Relaxed structures: I-4 Cu2ZnSnS4(100) on P4/nmm SnO(001)

1 cell of Cu2ZnSnS4(100) on 4 of SnO(001), with [010] along [110]; the film is strained by −0.3% and −0.5% in the plane and +0.5% along its normal. The learned potential PET-MAD placed the film on the substrate, for up to three pairs of terminations. DFT then relaxed up to 6 Å on each side of the interface, with the rest of the substrate held and the rest of the film rigid, and the same atoms of each slab alone.

The interface (18 Cu, 40 O, 36 S, 49 Sn and 9 Zn atoms), relaxed in r2SCAN+rVV10:
152
Lattice="3.7972 3.7972 0 -7.5945 7.5945 0 0 0 61.44" pbc="T T F"
Sn -0.005 1.901 6.871
Sn -3.802 5.698 6.871
Sn -0.005 5.698 6.871
Sn -3.802 9.496 6.871
O 1.893 1.902 8.033
O -0.006 3.801 8.033
O 3.792 3.801 8.033
O -1.905 5.699 8.033
O 1.892 5.699 8.033
O -3.803 7.598 8.033
O -0.006 7.598 8.033
O -1.905 9.496 8.033
Sn -1.903 3.801 9.185
Sn 1.894 3.801 9.185
Sn -5.7 7.598 9.185
Sn -1.903 7.598 9.185
Sn 0 1.899 11.777
Sn -3.797 5.696 11.777
Sn 0 5.696 11.777
Sn -3.797 9.493 11.777
O 0 0 12.929
O -1.899 1.899 12.929
O 1.899 1.899 12.929
O -3.797 3.797 12.929
O 0 3.797 12.929
O -5.696 5.696 12.929
O -1.899 5.696 12.929
O -3.797 7.594 12.929
Sn -1.899 3.797 14.08
Sn 1.899 3.797 14.08
Sn -5.696 7.594 14.08
Sn -1.899 7.594 14.08
Sn 0 1.899 16.548
Sn -3.797 5.696 16.548
Sn 0 5.696 16.548
Sn -3.797 9.493 16.548
O 0 0 17.699
O -1.899 1.899 17.699
O 1.899 1.899 17.699
O -3.797 3.797 17.699
O 0 3.797 17.699
O -5.696 5.696 17.699
O -1.899 5.696 17.699
O -3.797 7.594 17.699
Sn -1.899 3.797 18.851
Sn 1.899 3.797 18.851
Sn -5.696 7.594 18.851
Sn -1.899 7.594 18.851
Sn 0 1.899 21.318
Sn -3.797 5.696 21.318
Sn 0 5.696 21.318
Sn -3.797 9.493 21.318
O 0 0 22.47
O -1.899 1.899 22.47
O 1.899 1.899 22.47
O -3.797 3.797 22.47
O 0 3.797 22.47
O -5.696 5.696 22.47
O -1.899 5.696 22.47
O -3.797 7.594 22.47
Sn -1.899 3.797 23.622
Sn 1.899 3.797 23.622
Sn -5.696 7.594 23.622
Sn -1.899 7.594 23.622
Sn 0.026 2.129 26.07
Sn 0.117 5.73 26.211
Sn -3.854 5.626 26.384
Sn -4.031 9.162 26.522
O -6.079 8.69 27.048
O -1.676 1.993 27.294
O -1.823 5.631 27.279
O -3.682 3.739 27.42
O 0.274 3.839 27.393
O -1.948 9.248 27.519
O -3.943 7.391 27.915
O -4.212 10.729 27.965
Sn -1.762 3.815 28.531
Sn -6.034 7.292 28.539
Sn -1.812 7.365 28.754
Sn 1.814 4.155 28.91
S 1.253 1.715 30.077
S -2.54 9.577 30.521
Cu -0.403 1.745 31.535
Sn -3.994 5.749 31.553
Zn -4.613 9.357 31.645
Cu -1.359 5.688 31.874
S -0.949 3.656 32.652
S 3.011 3.763 32.82
S -0.875 7.546 32.93
S -4.632 7.6 33.085
Zn -2.77 3.679 34.212
Sn 1.006 3.752 34.193
Cu -6.585 7.53 34.229
Cu -2.708 7.556 34.286
S -2.646 5.624 35.532
S -2.81 9.456 35.531
S 1.01 1.776 35.61
S 1.05 5.683 35.663
Cu -0.845 1.849 36.94
Sn -4.643 5.64 36.944
Cu -0.844 5.639 36.934
Zn -4.643 9.443 36.939
S -0.91 3.75 38.218
S 3.038 3.768 38.252
S -0.868 7.444 38.336
S -4.642 7.609 38.371
Cu -6.54 7.538 39.646
Zn -2.744 3.747 39.651
Sn 1.053 3.741 39.656
Cu -2.743 7.545 39.653
S -2.808 9.446 40.93
S 1.031 1.748 41.049
S -2.658 5.667 40.964
S 1.054 5.71 41.084
Cu -0.845 1.849 42.365
Sn -4.643 5.64 42.369
Cu -0.844 5.639 42.359
Zn -4.643 9.443 42.364
S -0.91 3.75 43.643
S 3.038 3.768 43.677
S -0.868 7.444 43.761
S -4.642 7.609 43.796
Zn -2.744 3.747 45.077
Sn 1.053 3.741 45.081
Cu -6.54 7.538 45.071
Cu -2.743 7.545 45.078
S -2.658 5.667 46.389
S -2.808 9.446 46.355
S 1.031 1.748 46.474
S 1.054 5.71 46.509
Cu -0.845 1.849 47.79
Sn -4.643 5.64 47.794
Cu -0.844 5.639 47.784
Zn -4.643 9.443 47.789
S -0.918 3.76 49.075
S 3.059 3.792 49.092
S -0.82 7.428 49.19
S -4.676 7.602 49.198
Cu -2.756 7.473 50.413
Sn 1.068 3.778 50.476
Zn -2.709 3.81 50.566
Cu -6.545 7.549 50.557
S -2.809 9.363 51.663
S 1.087 1.827 51.878
S -2.864 5.703 51.872
S 1.196 5.705 52.035
Cu -0.871 6.158 52.6
Cu -0.711 1.088 52.981
Zn -4.558 9.332 53.17
Sn -4.865 5.05 53.348
S -5.443 7.387 54.46
S -3.771 11.147 54.569

The strained slab of I-4 Cu2ZnSnS4(100) alone (18 Cu, 36 S, 9 Sn and 9 Zn atoms), relaxed in r2SCAN+rVV10:
72
Lattice="3.7972 3.7972 0 -7.5945 7.5945 0 0 0 38.4" pbc="T T F"
S -6.378 8.578 7.012
S -6.424 6.436 7.085
Sn -4.028 5.889 8.179
Zn -4.534 9.38 8.378
Cu -0.112 1.716 8.583
Cu -1.256 5.675 9.052
S -0.909 3.59 9.544
S 2.991 3.712 9.706
S -0.888 7.694 9.688
S -4.551 7.628 9.88
Zn -2.818 3.71 11.019
Cu -6.517 7.517 11.018
Sn 1.029 3.728 11.1
Cu -2.667 7.531 11.117
S -2.63 5.625 12.376
S -2.79 9.459 12.365
S 1.022 1.732 12.471
S 1.051 5.712 12.495
Cu -0.833 1.85 13.782
Sn -4.632 5.641 13.786
Cu -0.833 5.64 13.776
Zn -4.631 9.444 13.781
S -0.898 3.752 15.06
S 3.049 3.769 15.094
S -0.856 7.445 15.178
S -4.631 7.61 15.213
Zn -2.733 3.748 16.494
Sn 1.064 3.743 16.498
Cu -6.529 7.539 16.488
Cu -2.732 7.546 16.495
S -2.646 5.668 17.806
S -2.797 9.448 17.773
S 1.043 1.749 17.891
S 1.065 5.712 17.926
Cu -0.833 1.85 19.207
Sn -4.632 5.641 19.211
Cu -0.833 5.64 19.201
Zn -4.631 9.444 19.206
S -0.898 3.752 20.485
S 3.049 3.769 20.519
S -0.856 7.445 20.604
S -4.631 7.61 20.639
Zn -2.733 3.748 21.919
Sn 1.064 3.743 21.924
Cu -6.529 7.539 21.913
Cu -2.732 7.546 21.92
S -2.646 5.668 23.232
S -2.797 9.448 23.198
S 1.043 1.749 23.316
S 1.065 5.712 23.351
Cu -0.833 1.85 24.633
Sn -4.632 5.641 24.636
Cu -0.833 5.64 24.626
Zn -4.631 9.444 24.631
S -0.906 3.761 25.918
S 3.07 3.793 25.934
S -0.808 7.429 26.032
S -4.664 7.603 26.04
Sn 1.08 3.779 27.318
Cu -2.745 7.475 27.255
Zn -2.697 3.811 27.408
Cu -6.534 7.551 27.399
S -2.798 9.364 28.505
S 1.099 1.828 28.72
S -2.852 5.705 28.714
S 1.207 5.707 28.877
Cu -0.859 6.159 29.442
Cu -0.699 1.09 29.823
Zn -4.546 9.333 30.012
Sn -4.854 5.051 30.19
S -5.431 7.389 31.302
S -3.76 11.149 31.411

The interface (18 Cu, 40 O, 36 S, 49 Sn and 9 Zn atoms), relaxed in r2SCAN+rVV10:
152
Lattice="3.7972 3.7972 0 -7.5945 7.5945 0 0 0 61.44" pbc="T T F"
Sn -0.005 1.901 6.738
Sn -3.802 5.698 6.738
Sn -0.005 5.698 6.738
Sn -3.802 9.496 6.738
O 1.893 1.902 7.9
O -0.006 3.801 7.9
O 3.792 3.801 7.9
O -1.905 5.699 7.9
O 1.892 5.699 7.9
O -3.803 7.598 7.9
O -0.006 7.598 7.9
O -1.905 9.496 7.9
Sn -1.903 3.801 9.053
Sn 1.894 3.801 9.053
Sn -5.7 7.598 9.053
Sn -1.903 7.598 9.053
Sn 0 1.899 11.644
Sn -3.797 5.696 11.644
Sn 0 5.696 11.644
Sn -3.797 9.493 11.644
O 0 0 12.796
O -1.899 1.899 12.796
O 1.899 1.899 12.796
O -3.797 3.797 12.796
O 0 3.797 12.796
O -5.696 5.696 12.796
O -1.899 5.696 12.796
O -3.797 7.594 12.796
Sn -1.899 3.797 13.947
Sn 1.899 3.797 13.947
Sn -5.696 7.594 13.947
Sn -1.899 7.594 13.947
Sn 0 1.899 16.415
Sn -3.797 5.696 16.415
Sn 0 5.696 16.415
Sn -3.797 9.493 16.415
O 0 0 17.566
O -1.899 1.899 17.566
O 1.899 1.899 17.566
O -3.797 3.797 17.566
O 0 3.797 17.566
O -5.696 5.696 17.566
O -1.899 5.696 17.566
O -3.797 7.594 17.566
Sn -1.899 3.797 18.718
Sn 1.899 3.797 18.718
Sn -5.696 7.594 18.718
Sn -1.899 7.594 18.718
Sn 0 1.899 21.185
Sn -3.797 5.696 21.185
Sn 0 5.696 21.185
Sn -3.797 9.493 21.185
O 0 0 22.337
O -1.899 1.899 22.337
O 1.899 1.899 22.337
O -3.797 3.797 22.337
O 0 3.797 22.337
O -5.696 5.696 22.337
O -1.899 5.696 22.337
O -3.797 7.594 22.337
Sn -1.899 3.797 23.489
Sn 1.899 3.797 23.489
Sn -5.696 7.594 23.489
Sn -1.899 7.594 23.489
Sn -3.831 5.735 25.901
Sn 0.013 5.687 25.891
Sn 0.085 1.982 25.977
Sn -3.767 9.619 25.988
O -1.878 1.984 26.995
O -3.737 7.644 27.025
O -0.064 7.572 27.024
O 0.104 0.128 27.146
O -0.006 3.88 27.123
O -5.659 5.712 27.13
O -1.954 5.703 27.056
O 1.982 2.043 27.157
Sn -1.887 7.58 28.105
Sn -1.928 3.823 28.232
Sn 1.937 3.948 28.277
Sn -5.614 7.678 28.314
S 0.005 2.076 30.29
S -3.611 9.769 30.276
Cu -2.245 7.962 30.553
Sn 1.994 2.343 31.574
Zn -1.417 2.328 31.992
Cu -6.069 6.253 32.048
S -1.818 4.4 32.753
S -1.894 7.963 32.816
S 1.85 4.252 33.12
S -5.65 8.067 33.147
Sn -3.698 4.229 34.244
Cu -0.012 0.463 34.322
Cu -0.126 4.264 34.28
Zn -3.684 8.037 34.332
S -0.046 2.377 35.587
S -3.655 9.974 35.63
S 0.013 6.069 35.69
S -3.753 6.176 35.719
Sn 1.936 2.349 37.013
Zn -1.861 2.354 37.009
Cu -5.657 6.145 37.003
Cu -1.86 6.152 37.01
S -1.775 4.274 38.321
S -1.925 8.053 38.287
S 1.937 4.317 38.441
S -5.68 7.949 38.406
Cu 0.039 0.456 39.722
Sn -3.76 4.247 39.726
Cu 0.039 4.246 39.716
Zn -3.76 8.05 39.721
S -0.027 2.357 41
S -3.673 9.97 41.034
S 0.016 6.051 41.118
S -3.759 6.216 41.153
Sn 1.936 2.349 42.438
Zn -1.861 2.354 42.434
Cu -5.657 6.145 42.428
Cu -1.86 6.152 42.435
S -1.775 4.274 43.746
S -1.925 8.053 43.712
S -5.68 7.949 43.831
S 1.937 4.317 43.866
Cu 0.039 0.456 45.147
Cu 0.039 4.246 45.141
Zn -3.76 8.05 45.146
Sn -3.76 4.247 45.151
S -0.027 2.357 46.425
S 0.016 6.051 46.544
S -3.673 9.97 46.459
S -3.759 6.216 46.579
Sn 1.936 2.349 47.863
Zn -1.861 2.354 47.859
Cu -5.657 6.145 47.853
Cu -1.86 6.152 47.86
S -1.966 8.044 49.129
S -1.733 4.283 49.158
S 1.947 4.321 49.288
S -5.697 7.953 49.253
Sn -3.755 4.286 50.508
Cu 0.03 0.483 50.619
Cu 0.053 4.269 50.593
Zn -3.793 8.092 50.606
S 0.099 2.389 51.884
S -3.791 9.984 51.907
S 0.184 6.121 51.967
S -3.975 6.199 52.035
Cu -1.89 6.174 52.362
Zn -1.634 1.768 53.127
Cu -5.895 6.733 53.198
Sn 1.959 2.271 53.592
S 1.747 4.286 54.835
S -5.458 7.958 54.905

The strained slab of I-4 Cu2ZnSnS4(100) alone (18 Cu, 36 S, 9 Sn and 9 Zn atoms), relaxed in r2SCAN+rVV10:
72
Lattice="3.7972 3.7972 0 -7.5945 7.5945 0 0 0 38.4" pbc="T T F"
S -3.64 9.94 6.739
S 0.015 2.752 6.814
Sn 2.039 2.547 8.042
Zn -1.269 2.346 8.525
Cu -6.234 6.625 8.46
Cu -1.85 6.394 9.253
S -1.889 8.485 9.584
S -1.843 4.323 9.672
S -5.686 8.309 9.737
S 1.903 4.402 9.753
Cu 0.011 0.672 11.015
Cu 0.009 4.452 11.04
Zn -3.78 8.308 11.021
Sn -3.799 4.459 11.143
S -0.023 2.557 12.344
S -3.658 10.205 12.379
S 0.019 6.23 12.48
S -3.74 6.477 12.498
Zn -1.85 2.571 13.777
Sn 1.947 2.566 13.782
Cu -5.646 6.362 13.772
Cu -1.849 6.369 13.778
S -1.764 4.492 15.09
S -1.914 8.271 15.056
S 1.948 4.535 15.209
S -5.669 8.167 15.174
Cu 0.05 0.674 16.491
Sn -3.749 4.465 16.494
Cu 0.05 4.464 16.484
Zn -3.749 8.267 16.49
S -0.016 2.575 17.768
S -3.662 10.187 17.802
S 0.027 6.268 17.887
S -3.748 6.434 17.922
Zn -1.85 2.571 19.202
Sn 1.947 2.566 19.207
Cu -5.646 6.362 19.197
Cu -1.849 6.369 19.203
S -1.764 4.492 20.515
S -1.914 8.271 20.481
S 1.948 4.535 20.634
S -5.669 8.167 20.6
Cu 0.05 0.674 21.916
Sn -3.749 4.465 21.919
Cu 0.05 4.464 21.909
Zn -3.749 8.267 21.915
S -0.016 2.575 23.194
S -3.662 10.187 23.227
S 0.027 6.268 23.312
S -3.748 6.434 23.347
Zn -1.85 2.571 24.627
Sn 1.947 2.566 24.632
Cu -5.646 6.362 24.622
Cu -1.849 6.369 24.628
S -1.722 4.5 25.926
S -1.954 8.262 25.898
S -5.686 8.17 26.022
S 1.958 4.539 26.057
Sn -3.744 4.504 27.277
Cu 0.041 0.701 27.388
Cu 0.064 4.487 27.361
Zn -3.782 8.309 27.374
S 0.11 2.607 28.653
S 0.195 6.339 28.736
S -3.78 10.202 28.675
S -3.964 6.417 28.803
Cu -1.879 6.392 29.131
Zn -1.623 1.986 29.895
Cu -5.884 6.95 29.967
Sn 1.97 2.489 30.36
S 1.758 4.504 31.603
S -5.447 8.175 31.674
